Relaxed structures from a DFT study of the reaction Si-C + H2S → Si-SH + H-C of one molecule with one Si-C bond in hydrogenated amorphous silicon carbonitride (SiCN:H) with 39% H (modelled as Si36N22C28H54)

They can include metastable forms, forms that only their symmetry keeps from distorting, and reference structures, such as a clean host or a free molecule. Many lattices were held, and may come from another functional. Learned potentials proposed many of the starting structures, and made any amorphous part.

A cell of the film after the gas was taken out (28 C, 54 H, 22 N and 36 Si atoms), relaxed in r2SCAN+rVV10:
140
Lattice="11.2074 -0.1609 0 -0.1613 11.5685 -0.4409 -0.002 -0.445 11.0987" pbc="T T T"
C 5.51 8.361 -0.255
C 0.967 7.983 -0.19
Si 3.695 2.156 -0.019
H 0.056 8.527 0.101
N 3.298 3.841 0.229
N 8.094 6.835 0.187
N 6.505 10.972 0.244
C 5.593 2.401 0.344
Si 4.621 6.868 0.407
Si 7.42 5.277 0.546
H 6.233 0.312 0.732
N 5.67 5.472 0.699
H 1.495 7.654 0.7
H 10.034 10.624 0.692
N 9.026 10.572 0.811
Si 2.828 11.04 0.845
H 8.53 7.315 0.97
Si 5.765 9.659 1.007
Si 4.84 4.004 1.074
H 5.867 1.826 1.239
N 3.163 1.206 1.327
H 0.606 11.269 1.42
N 4.259 10.244 1.667
H 2.992 8.095 1.755
H 0.337 2.207 1.898
C 3.651 7.247 1.934
N 7.028 9.114 2.042
C 1.39 10.747 1.975
H 1.102 9.692 2.067
H 9.153 4.63 2.236
C 8.058 4.675 2.197
H 3.038 6.37 2.169
H 7.683 3.662 2.402
Si 8.53 9.893 2.363
H 0.584 4.741 2.538
H 6.87 8.263 2.576
H 10.419 11.016 2.607
H 9.488 8.795 2.683
C 4.245 3.633 2.777
H 4.26 7.493 2.801
Si 3.458 1.937 2.937
H 3.527 4.421 3.036
H 7.709 5.321 3.012
H 5.725 1.255 3.321
Si 0.439 2.538 3.346
Si 4.443 10.738 3.338
N 0.469 4.259 3.424
H 5.031 3.657 3.533
C 4.773 0.976 3.792
H 1.259 7.233 3.757
H 5.767 7.461 3.86
N 8.456 10.869 3.91
H 9.393 2.166 3.989
C 1.973 1.759 4.098
Si 1.735 -0.158 4.168
N 10.278 1.72 4.233
H 3.845 6.119 4.153
N 5.795 10.098 4.299
N 2.956 10.534 4.254
Si 10.202 -0.015 4.351
H 7.155 1.929 4.68
C 1.319 6.837 4.782
N 0.21 11.16 4.834
H 5.135 4.716 4.928
Si 0.536 5.128 4.915
H 9.406 5.757 4.949
Si 5.722 8.475 4.951
Si 7.103 11.099 5.016
Si 3.138 6.805 5.232
H 8.174 8.224 5.304
H 0.753 7.536 5.413
Si 4.987 1.297 5.608
C 6.845 1.382 5.58
C 10.026 5.141 5.613
H 9.558 4.154 5.692
Si 2.207 2.556 5.849
C 4.02 8.394 5.777
C 7.309 7.973 5.935
Si 3.39 10.19 5.887
N 1.538 4.171 5.96
H 7.296 4.585 6.036
H 7.255 6.879 6.028
Si 4.87 4.399 6.348
C 4.019 2.668 6.437
H 9.513 1.928 6.557
H 10.012 5.601 6.608
N 4.668 -0.071 6.715
C 3.665 5.824 6.844
H 0.17 2.184 6.89
C 6.701 4.176 6.864
C 7.281 10.677 6.909
Si 0.729 -0.107 6.986
C 1.124 1.694 7.133
Si 7.221 2.369 7.114
C 2.05 10.441 7.156
H 1.607 9.453 7.311
Si 2.051 5.034 7.384
Si 4.178 7.523 7.402
H 10.127 9.74 7.426
C 8.971 1.894 7.51
H 1.079 6.139 7.634
Si 7.176 8.885 7.561
C 10.321 10.802 7.639
H 6.965 4.767 7.748
Si 5.843 -0.148 8.008
N 5.659 8.15 8.034
Si 8.825 0.145 8.218
H 9.512 2.503 8.244
Si 4.44 2.299 8.268
C 6.14 1.621 8.453
H 0.687 8.801 8.73
H 10.763 10.803 8.652
Si 1.572 2.281 8.826
N 2.022 3.98 8.777
N 3.253 8.14 8.784
Si 2.945 11.045 8.767
N 4.639 3.88 8.945
C 4.759 10.612 8.978
H 6.932 6.258 9.155
H 9.111 8.608 9.228
C 3.125 1.341 9.344
H 5.558 4.121 9.301
C 8.036 8.836 9.322
H 7.955 4.088 9.36
Si 4.793 8.802 9.37
H 3.269 6.637 9.654
Si 1.818 8.632 9.67
H 0.454 2.079 9.794
Si 3.287 4.345 9.905
C 8.358 0.471 10.055
Si 6.972 1.887 10.125
Si 7.198 7.34 10.139
H 5.141 -0.336 10.289
C 7.894 3.558 10.319
N 2.36 10.193 10.28
N 3.427 5.933 10.379
H 0.638 6.641 10.368
H 9.267 0.937 10.479
H 8.948 3.326 10.55
Si 7.991 10.403 10.522
